Relaxed structures from a DFT study of interstitial Zn at the 30° Shockley partial in Si (Fd-3m)

They can include metastable forms and reference structures, such as a clean host or a free molecule. Learned potentials proposed many of the starting structures, and made any amorphous part.

The defect in the dipole's cell (Si576Zn, charge +1), relaxed in r2SCAN:
577
Lattice="20.5541 -18.8822 0.9265 19.5229 18.8822 -0.7957 0 0 15.3992" pbc="T T T"
Si 11.99 9.033 -0.321
Si 27.571 9.814 -0.257
Si 16.496 5.89 -0.154
Si 25.384 6.668 -0.174
Si 25.362 9.018 -0.185
Si 14.231 9.812 -0.206
Si 14.256 12.18 -0.185
Si 16.547 3.533 -0.086
Si 23.228 3.528 -0.069
Si 23.173 5.881 -0.125
Si 18.722 6.667 -0.125
Si 18.704 9.024 -0.142
Si 20.928 9.806 -0.137
Si 20.939 12.164 -0.11
Si 23.158 12.95 -0.136
Si 16.498 12.953 -0.119
Si 23.196 15.306 -0.069
Si 21.019 2.74 -0.046
Si 16.558 15.313 -0.043
Si 18.8 16.106 -0.021
Si 12.377 -0.411 0.139
Si 18.916 -0.397 0.084
Si 14.548 0.39 0.067
Si 21.124 0.386 0.067
Si 25.752 -2.743 0.247
Si 12.421 -2.779 0.264
Si 28.089 -6.659 0.398
Si 10.288 -6.037 0.433
Si 10.283 -3.728 0.433
Si 30.334 -3.449 0.434
Si 30.326 -5.839 0.497
Si 8.049 -6.733 0.557
Si 5.878 -2.769 0.666
Si 32.614 -2.744 0.8
Si 5.959 -0.389 0.841
Si 3.795 0.412 0.935
Si 32.918 -0.408 1.147
Si 39.541 -0.407 1.074
Si 37.34 0.392 1.133
Si 4.066 2.767 1.16
Si 6.333 3.533 1.238
Si 6.377 5.897 1.316
Si 33.118 3.605 1.406
Si 33.134 5.943 1.468
Si 8.626 6.651 1.515
Si 30.897 2.907 1.557
Si 28.712 6.691 1.631
Si 28.693 9.037 1.643
Si 10.873 9.845 1.577
Si 9.188 -0.623 1.713
Si 30.912 0.603 1.704
Si 10.949 2.696 1.677
Si 13.134 5.882 1.677
Si 26.508 5.89 1.74
Si 15.355 9.032 1.732
Si 24.252 9.798 1.747
Si 13.172 3.519 1.759
Si 26.557 3.537 1.788
Si 19.84 5.881 1.808
Si 15.364 6.669 1.755
Si 22.058 6.663 1.798
Si 22.036 9.017 1.784
Si 17.587 9.809 1.779
Si 24.254 12.148 1.771
Si 17.606 12.168 1.807
Si 19.836 12.952 1.823
Si 28.833 -0.391 1.869
Si 17.677 2.744 1.86
Si 24.356 2.742 1.855
Si 19.895 3.525 1.866
Si 19.889 15.31 1.896
Si 22.114 16.107 1.877
Si 15.594 -0.4 2.04
Si 22.282 -0.401 1.986
Si 11.246 0.37 2.035
Si 17.799 0.39 2.002
Si 24.494 0.388 1.954
Si 17.956 -16.12 2.097
Si 20.184 -15.323 2.077
Si 20.177 -3.535 2.111
Si 15.723 -2.755 2.126
Si 22.396 -2.754 2.117
Si 20.238 -12.964 2.151
Si 15.822 -12.16 2.199
Si 22.468 -12.179 2.166
Si 15.821 -9.811 2.227
Si 22.486 -9.819 2.195
Si 18.037 -9.028 2.191
Si 24.719 -9.039 2.242
Si 18.015 -6.674 2.178
Si 24.709 -6.676 2.219
Si 13.569 -5.909 2.241
Si 20.233 -5.891 2.168
Si 13.525 -3.555 2.19
Si 26.902 -3.524 2.211
Si 11.388 -9.071 2.348
Si 26.941 -5.888 2.295
Si 9.17 -2.883 2.324
Si 29.13 -2.707 2.286
Si 29.199 -9.848 2.399
Si 11.374 -6.731 2.369
Si 31.446 -6.653 2.462
Si 6.941 -5.954 2.495
Si 6.961 -3.616 2.541
Si 33.695 -5.902 2.659
Si 33.74 -3.535 2.735
Si 7.259 0.369 2.692
Si 36.006 -2.771 2.815
Si 2.728 -0.406 2.85
Si 0.54 0.399 2.902
Si 36.232 -0.412 3.053
Si 34.035 0.385 3.114
Si 7.479 2.709 3.147
Si 34.163 2.76 3.304
Si 32.032 6.7 3.422
Si 9.748 3.436 3.533
Si 9.752 5.828 3.474
Si 11.991 9.033 3.529
Si 29.836 3.609 3.554
Si 29.813 5.948 3.56
Si 11.986 6.652 3.575
Si 14.229 9.816 3.645
Si 27.579 9.814 3.58
Si 14.316 2.737 3.725
Si 27.663 2.756 3.716
Si 16.492 5.885 3.696
Si 23.18 5.881 3.72
Si 18.719 6.665 3.724
Si 25.392 6.67 3.67
Si 18.704 9.023 3.706
Si 25.368 9.022 3.661
Si 20.929 9.807 3.71
Si 14.251 12.186 3.67
Si 20.945 12.165 3.737
Si 16.494 12.954 3.733
Si 23.167 12.951 3.71
Si 27.789 0.397 3.838
Si 21.025 2.741 3.799
Si 16.541 3.526 3.764
Si 23.235 3.526 3.774
Si 16.549 15.313 3.812
Si 23.217 15.31 3.774
Si 18.789 16.106 3.831
Si 18.951 -0.397 3.917
Si 25.588 -0.401 3.917
Si 14.438 0.387 3.946
Si 21.155 0.387 3.897
Si 21.278 -16.115 3.993
Si 16.861 -15.326 4.043
Si 23.519 -15.32 4.017
Si 19.054 -2.752 4.025
Si 12.226 -0.428 4.044
Zn 30.949 0.657 4.007
Si 16.908 -12.966 4.111
Si 23.577 -12.96 4.094
Si 19.13 -12.178 4.083
Si 19.143 -9.819 4.113
Si 21.367 -9.036 4.117
Si 21.35 -6.677 4.102
Si 16.9 -5.896 4.104
Si 23.577 -5.898 4.129
Si 16.846 -3.542 4.05
Si 23.526 -3.54 4.063
Si 12.415 -2.774 4.12
Si 25.751 -2.75 4.105
Si 25.818 -12.185 4.158
Si 12.506 -9.847 4.243
Si 25.843 -9.818 4.18
Si 14.711 -9.037 4.163
Si 14.69 -6.686 4.154
Si 28.088 -6.657 4.25
Si 28.083 -9.037 4.297
Si 10.245 -5.915 4.289
Si 30.323 -5.832 4.349
Si 10.225 -3.555 4.296
Si 30.327 -3.44 4.294
Si 8.044 -6.723 4.402
Si 5.92 -2.789 4.507
Si 6.137 -0.427 4.629
Si 32.611 -2.743 4.664
Si 3.929 0.394 4.738
Si 39.506 -0.408 4.938
Si 37.315 0.395 5.004
Si 4.086 2.758 4.999
Si 32.938 -0.419 5.083
Si 6.347 3.523 5.072
Si 6.386 5.891 5.157
Si 33.129 3.602 5.275
Si 33.134 5.942 5.33
Si 8.631 6.65 5.36
Si 10.874 9.847 5.426
Si 10.921 2.682 5.541
Si 30.936 2.835 5.508
Si 13.125 5.871 5.529
Si 28.697 6.714 5.493
Si 28.687 9.053 5.492
Si 13.157 3.503 5.612
Si 26.544 3.539 5.64
Si 26.5 5.893 5.592
Si 15.358 6.662 5.604
Si 22.06 6.662 5.643
Si 15.353 9.026 5.579
Si 22.036 9.016 5.631
Si 17.587 9.805 5.627
Si 24.252 9.796 5.595
Si 24.25 12.146 5.623
Si 17.682 2.745 5.705
Si 24.344 2.743 5.707
Si 19.898 3.526 5.712
Si 19.843 5.881 5.654
Si 17.61 12.165 5.652
Si 19.84 12.952 5.668
Si 19.897 15.31 5.737
Si 22.124 16.109 5.716
Si 15.629 -0.401 5.844
Si 22.253 -0.403 5.844
Si 28.952 -0.353 5.813
Si 17.825 0.392 5.822
Si 24.454 0.388 5.821
Si 20.179 -15.32 5.929
Si 17.952 -16.119 5.951
Si 20.235 -12.962 6.002
Si 22.464 -12.175 6.018
Si 22.485 -9.815 6.046
Si 18.036 -9.03 6.043
Si 18.012 -6.675 6.032
Si 20.229 -5.894 6.02
Si 13.532 -3.558 6.038
Si 20.173 -3.538 5.963
Si 15.729 -2.756 5.967
Si 22.39 -2.757 5.969
Si 11.09 0.351 5.983
Si 15.822 -12.163 6.054
Si 15.82 -9.812 6.081
Si 24.719 -9.035 6.093
Si 24.711 -6.672 6.071
Si 13.574 -5.911 6.082
Si 26.944 -5.882 6.148
Si 26.909 -3.516 6.067
Si 29.201 -9.849 6.248
Si 11.387 -9.072 6.17
Si 11.378 -6.735 6.168
Si 29.139 -2.695 6.157
Si 31.444 -6.651 6.314
Si 6.935 -5.957 6.348
Si 9.144 -2.872 6.3
Si 6.944 -3.62 6.419
Si 31.076 0.582 6.372
Si 33.692 -5.895 6.515
Si 33.732 -3.525 6.603
Si 2.783 -0.404 6.648
Si 7.096 0.399 6.642
Si 36.003 -2.767 6.672
Si 0.588 0.399 6.713
Si 36.227 -0.411 6.929
Si 9.144 -0.62 6.955
Si 34.029 0.397 7.047
Si 7.45 2.728 7.016
Si 34.174 2.77 7.172
Si 9.745 5.833 7.327
Si 32.023 6.718 7.276
Si 9.733 3.445 7.389
Si 29.801 3.623 7.426
Si 29.803 5.962 7.409
Si 11.983 6.652 7.425
Si 11.991 9.032 7.377
Si 27.567 9.821 7.426
Si 16.497 5.888 7.543
Si 25.381 6.669 7.521
Si 25.361 9.019 7.511
Si 14.232 9.81 7.492
Si 14.259 12.178 7.513
Si 14.328 2.737 7.57
Si 21.016 2.74 7.65
Si 27.636 2.765 7.574
Si 16.548 3.532 7.61
Si 23.225 3.528 7.625
Si 23.171 5.882 7.571
Si 18.722 6.666 7.571
Si 18.705 9.024 7.555
Si 20.929 9.806 7.559
Si 20.94 12.163 7.587
Si 16.502 12.95 7.578
Si 23.159 12.949 7.56
Si 23.197 15.306 7.627
Si 27.756 0.412 7.689
Si 16.565 15.309 7.654
Si 18.807 16.105 7.677
Si 21.29 -16.115 7.835
Si 12.377 -0.411 7.836
Si 18.915 -0.398 7.776
Si 25.569 -0.401 7.76
Si 14.548 0.39 7.763
Si 21.122 0.385 7.754
Si 16.871 -15.323 7.901
Si 23.529 -15.323 7.856
Si 23.582 -12.963 7.937
Si 19.132 -12.177 7.936
Si 16.839 -3.537 7.902
Si 23.523 -3.541 7.914
Si 19.047 -2.752 7.876
Si 16.912 -12.964 7.965
Si 25.824 -12.192 8.002
Si 19.145 -9.819 7.964
Si 25.845 -9.823 8.028
Si 14.706 -9.034 8.014
Si 21.368 -9.035 7.968
Si 14.681 -6.683 8.007
Si 21.351 -6.677 7.952
Si 16.892 -5.893 7.955
Si 23.576 -5.898 7.98
Si 12.421 -2.778 7.962
Si 25.746 -2.75 7.956
Si 12.492 -9.818 8.094
Si 28.083 -9.04 8.146
Si 28.087 -6.66 8.101
Si 10.287 -6.036 8.13
Si 10.283 -3.727 8.131
Si 8.047 -6.728 8.247
Si 30.322 -5.837 8.203
Si 30.328 -3.447 8.151
Si 5.878 -2.768 8.362
Si 32.594 -2.705 8.52
Si 5.959 -0.388 8.537
Si 3.796 0.413 8.63
Si 39.578 -0.412 8.768
Si 37.393 0.393 8.828
Si 4.067 2.767 8.858
Si 6.334 3.533 8.937
Si 32.826 -0.359 8.955
Si 6.378 5.897 9.015
Si 33.114 3.598 9.127
Si 33.132 5.939 9.176
Si 8.627 6.65 9.215
Si 30.899 2.879 9.345
Si 28.682 6.748 9.329
Si 28.678 9.079 9.338
Si 10.876 9.842 9.275
Si 9.186 -0.623 9.411
Si 10.949 2.696 9.376
Si 13.135 5.881 9.376
Si 26.494 5.904 9.443
Si 15.357 9.028 9.429
Si 24.251 9.801 9.444
Si 13.173 3.518 9.458
Si 26.532 3.55 9.5
Si 19.839 5.882 9.506
Si 15.366 6.667 9.453
Si 22.056 6.665 9.495
Si 22.035 9.018 9.481
Si 17.59 9.806 9.477
Si 17.61 12.165 9.505
Si 24.253 12.15 9.469
Si 19.839 12.95 9.522
Si 17.675 2.745 9.558
Si 24.336 2.748 9.558
Si 19.893 3.526 9.564
Si 19.895 15.307 9.595
Si 22.119 16.106 9.576
Si 15.593 -0.399 9.736
Si 22.247 -0.402 9.686
Si 28.827 -0.38 9.651
Si 11.246 0.37 9.734
Si 17.798 0.391 9.697
Si 24.441 0.393 9.662
Si 17.976 -16.119 9.798
Si 20.197 -15.32 9.776
Si 20.173 -3.538 9.811
Si 15.724 -2.754 9.825
Si 22.389 -2.755 9.818
Si 20.243 -12.962 9.85
Si 15.82 -12.162 9.902
Si 22.472 -12.178 9.865
Si 15.82 -9.811 9.928
Si 22.487 -9.818 9.895
Si 18.036 -9.029 9.891
Si 24.719 -9.04 9.942
Si 18.013 -6.675 9.878
Si 24.707 -6.678 9.92
Si 13.569 -5.905 9.94
Si 20.23 -5.893 9.868
Si 13.525 -3.551 9.889
Si 26.897 -3.527 9.919
Si 11.385 -9.062 10.048
Si 26.938 -5.89 9.999
Si 9.17 -2.882 10.022
Si 29.122 -2.706 10.003
Si 30.892 0.617 9.958
Si 29.201 -9.85 10.099
Si 11.374 -6.725 10.068
Si 31.451 -6.658 10.159
Si 6.94 -5.952 10.19
Si 6.96 -3.614 10.238
Si 33.699 -5.9 10.352
Si 33.746 -3.533 10.425
Si 7.257 0.368 10.392
Si 36.018 -2.776 10.51
Si 2.74 -0.408 10.551
Si 0.557 0.399 10.604
Si 36.305 -0.424 10.732
Si 34.136 0.371 10.81
Si 7.478 2.708 10.847
Si 34.201 2.753 11.001
Si 32.027 6.714 11.12
Si 9.747 3.435 11.233
Si 29.792 3.72 11.239
Si 9.752 5.826 11.174
Si 29.784 6.03 11.245
Si 11.992 9.029 11.227
Si 11.987 6.649 11.274
Si 14.231 9.811 11.341
Si 27.57 9.835 11.283
Si 14.316 2.738 11.425
Si 27.652 2.77 11.416
Si 16.492 5.885 11.396
Si 23.172 5.887 11.421
Si 18.719 6.665 11.424
Si 25.381 6.681 11.372
Si 18.705 9.023 11.407
Si 25.362 9.031 11.362
Si 20.929 9.806 11.411
Si 14.256 12.179 11.361
Si 20.945 12.165 11.438
Si 16.498 12.949 11.431
Si 23.168 12.951 11.411
Si 27.696 0.401 11.547
Si 21.015 2.743 11.5
Si 16.542 3.526 11.465
Si 23.221 3.534 11.477
Si 16.557 15.308 11.507
Si 23.218 15.309 11.476
Si 18.796 16.104 11.53
Si 18.937 -0.397 11.618
Si 25.52 -0.398 11.616
Si 14.44 0.388 11.646
Si 21.135 0.389 11.6
Si 21.286 -16.115 11.694
Si 16.883 -15.318 11.74
Si 23.524 -15.319 11.717
Si 19.051 -2.751 11.725
Si 12.226 -0.426 11.743
Si 16.918 -12.961 11.809
Si 23.579 -12.96 11.794
Si 19.137 -12.174 11.782
Si 19.145 -9.816 11.813
Si 21.369 -9.034 11.816
Si 21.349 -6.677 11.802
Si 16.9 -5.894 11.803
Si 23.574 -5.898 11.83
Si 16.844 -3.541 11.75
Si 23.521 -3.542 11.764
Si 12.415 -2.772 11.82
Si 25.741 -2.746 11.806
Si 25.82 -12.185 11.858
Si 12.507 -9.835 11.941
Si 25.844 -9.818 11.88
Si 14.712 -9.03 11.862
Si 14.69 -6.681 11.853
Si 28.092 -6.658 11.949
Si 28.084 -9.038 11.996
Si 10.243 -5.911 11.989
Si 30.331 -5.84 12.046
Si 10.224 -3.551 11.995
Si 30.344 -3.452 11.986
Si 8.039 -6.708 12.103
Si 5.921 -2.792 12.209
Si 32.631 -2.735 12.347
Si 6.137 -0.43 12.333
Si 3.929 0.392 12.444
Si 30.933 0.619 12.422
Si 39.526 -0.412 12.64
Si 32.993 -0.404 12.699
Si 37.344 0.394 12.696
Si 4.086 2.757 12.701
Si 6.348 3.522 12.773
Si 33.137 3.61 12.944
Si 6.386 5.89 12.857
Si 33.14 5.947 13.02
Si 30.933 2.874 13.067
Si 8.631 6.648 13.06
Si 10.875 9.841 13.124
Si 10.921 2.682 13.242
Si 13.125 5.871 13.23
Si 28.681 6.749 13.191
Si 28.679 9.078 13.195
Si 13.157 3.503 13.313
Si 26.533 3.549 13.335
Si 26.493 5.903 13.29
Si 15.359 6.662 13.305
Si 22.058 6.664 13.348
Si 15.353 9.026 13.28
Si 22.035 9.017 13.334
Si 17.587 9.805 13.328
Si 24.25 9.798 13.299
Si 24.249 12.147 13.327
Si 28.987 -0.356 13.398
Si 17.68 2.746 13.408
Si 24.335 2.748 13.406
Si 19.896 3.527 13.416
Si 19.841 5.883 13.357
Si 17.61 12.165 13.355
Si 19.839 12.951 13.37
Si 19.896 15.31 13.44
Si 22.124 16.108 13.418
Si 15.628 -0.4 13.547
Si 22.227 -0.403 13.548
Si 17.823 0.393 13.528
Si 24.416 0.393 13.521
Si 17.964 -16.118 13.648
Si 20.188 -15.318 13.629
Si 20.239 -12.96 13.701
Si 15.827 -12.156 13.747
Si 22.468 -12.173 13.717
Si 22.488 -9.813 13.745
Si 18.038 -9.027 13.742
Si 18.012 -6.674 13.731
Si 20.229 -5.893 13.72
Si 13.532 -3.555 13.738
Si 20.17 -3.538 13.663
Si 15.729 -2.754 13.668
Si 22.386 -2.756 13.669
Si 11.091 0.351 13.683
Si 15.823 -9.807 13.778
Si 24.721 -9.033 13.793
Si 24.715 -6.669 13.769
Si 13.575 -5.908 13.782
Si 26.949 -5.877 13.844
Si 26.917 -3.509 13.762
Si 29.154 -2.688 13.833
Si 29.201 -9.852 13.947
Si 11.386 -9.066 13.869
Si 11.378 -6.729 13.868
Si 31.447 -6.659 14.01
Si 9.145 -2.873 14.002
Si 6.935 -5.957 14.057
Si 6.944 -3.62 14.124
Si 33.697 -5.909 14.206
Si 33.743 -3.546 14.28
Si 7.097 0.397 14.344
Si 36.005 -2.774 14.363
Si 2.779 -0.404 14.356
Si 0.582 0.397 14.425
Si 36.219 -0.414 14.597
Si 9.145 -0.62 14.657
Si 34.037 0.407 14.66
Si 7.45 2.727 14.717
Si 34.174 2.771 14.847
Si 29.827 3.611 15.03
Si 9.745 5.833 15.028
Si 32.027 6.72 14.963
Si 9.733 3.445 15.09
Si 29.812 5.949 15.066
Si 11.983 6.653 15.126
Si 27.658 2.767 15.247
Si 27.793 0.412 15.306
Si 14.328 2.737 15.272
Si 25.593 -0.394 15.416
Si 21.288 -16.116 15.539
Si 16.869 -15.319 15.59
Si 23.528 -15.323 15.558
Si 23.581 -12.963 15.638
Si 19.133 -12.175 15.634
Si 16.839 -3.537 15.602
Si 23.528 -3.537 15.61
Si 19.048 -2.751 15.578
Si 16.912 -12.961 15.659
Si 25.824 -12.192 15.702
Si 19.146 -9.817 15.663
Si 25.845 -9.822 15.727
Si 14.707 -9.033 15.712
Si 21.37 -9.033 15.667
Si 14.682 -6.683 15.706
Si 21.353 -6.675 15.65
Si 16.893 -5.892 15.655
Si 23.579 -5.894 15.677
Si 12.494 -9.818 15.79
Si 28.084 -9.04 15.844
